Relaxed surfaces of Nb3AsC (Cmcm)

Miller indices refer to the conventional cell with roughly a = 3.4 Å, b = 10.7 Å, c = 8.2 Å. A slab's termination, or an adsorbate's site, needn't be the most stable one. Unless it was free, the lattice is the bulk crystal's, which may come from another functional.

A (130) slab (10 As, 10 C and 30 Nb atoms), relaxed in PBEsol:
50
Lattice="7.3086 0 0 0 8.1664 0 0 0 25.6203" pbc="T T F"
As 2.036 6.125 7.237
Nb 4.641 6.125 7.839
C 5.047 0.049 7.924
C 5.047 4.034 7.924
Nb 7.145 4.564 7.899
Nb 7.145 7.686 7.899
As 0.816 2.042 7.955
Nb 2.952 0.47 8.292
Nb 2.952 3.614 8.292
Nb 5.557 2.042 8.482
Nb 2.297 6.125 9.884
As 7.011 6.125 9.858
Nb 4.929 4.512 10.217
Nb 4.929 7.738 10.217
C 2.757 4.084 10.368
C 2.757 8.165 10.368
Nb 0.609 0.473 10.571
Nb 0.609 3.61 10.571
Nb 3.207 2.042 10.799
As 5.846 2.042 10.99
As 4.764 6.125 12.275
Nb 0.055 6.125 12.367
Nb 2.637 4.524 12.512
Nb 2.637 7.726 12.512
C 0.5 0 12.81
C 0.5 4.083 12.81
Nb 5.671 0.441 13.109
Nb 5.671 3.642 13.109
Nb 0.945 2.042 13.253
As 3.544 2.042 13.345
As 2.462 6.125 14.63
Nb 5.101 6.125 14.821
Nb 0.391 4.557 15.049
Nb 0.391 7.693 15.049
C 5.551 0.001 15.252
C 5.551 4.082 15.252
Nb 3.379 0.429 15.403
Nb 3.379 3.655 15.403
Nb 6.012 2.042 15.737
As 1.297 2.042 15.762
Nb 2.751 6.125 17.138
Nb 5.356 4.553 17.329
Nb 5.356 7.697 17.329
Nb 1.163 0.481 17.722
Nb 1.163 3.603 17.722
C 3.261 4.132 17.696
As 0.184 6.125 17.666
C 3.261 8.117 17.696
Nb 3.667 2.042 17.782
As 6.272 2.042 18.383

A (010) slab (12 As, 12 C and 36 Nb atoms), relaxed in PBEsol with the first 24 atoms held:
60
Lattice="6.6508 0 0 0 8.1664 0 0 0 30.8051" pbc="T T F"
As 1.663 6.125 12.732
As 4.988 6.125 12.732
As 0 2.042 12.874
As 3.325 2.042 12.874
Nb 0 4.523 14.081
Nb 3.325 4.523 14.081
Nb 0 7.726 14.081
Nb 3.325 7.726 14.081
Nb 1.663 2.042 14.881
Nb 4.988 2.042 14.881
C 1.663 0 15.474
C 4.988 0 15.474
C 1.663 4.083 15.474
C 4.988 4.083 15.474
Nb 1.663 6.125 16.066
Nb 4.988 6.125 16.066
Nb 0 0.44 16.866
Nb 3.325 0.44 16.866
Nb 0 3.643 16.866
Nb 3.325 3.643 16.866
As 0 6.125 18.073
As 3.325 6.125 18.073
As 1.663 2.042 18.215
As 4.988 2.042 18.215
As 0 6.125 7.576
As 1.644 2.042 7.654
As 5.006 2.042 7.654
Nb 1.622 4.458 8.791
Nb 5.029 4.458 8.791
Nb 1.622 7.791 8.791
Nb 5.029 7.791 8.791
Nb 0 2.042 9.705
Nb 3.325 2.042 9.658
C 0 4.101 10.129
C 3.325 4.106 10.101
C 0 8.149 10.129
C 3.325 8.144 10.101
Nb 0.001 6.125 10.73
Nb 3.325 6.125 10.681
Nb 1.67 0.413 11.556
Nb 4.981 0.413 11.554
Nb 1.67 3.67 11.556
Nb 4.981 3.67 11.554
Nb 4.988 4.508 19.437
Nb 4.988 7.741 19.437
Nb 1.663 4.537 19.456
Nb 1.663 7.713 19.456
Nb 0.013 2.042 20.217
Nb 3.312 2.042 20.218
C 0.007 0.02 20.869
C 3.319 0.019 20.868
C 0.007 4.063 20.869
C 3.319 4.064 20.868
Nb 3.406 6.125 21.374
Nb 6.57 6.125 21.373
Nb 4.988 0.658 22.084
Nb 4.988 3.426 22.084
Nb 1.663 0.374 22.151
Nb 1.663 3.709 22.151
As 1.662 6.125 23.312
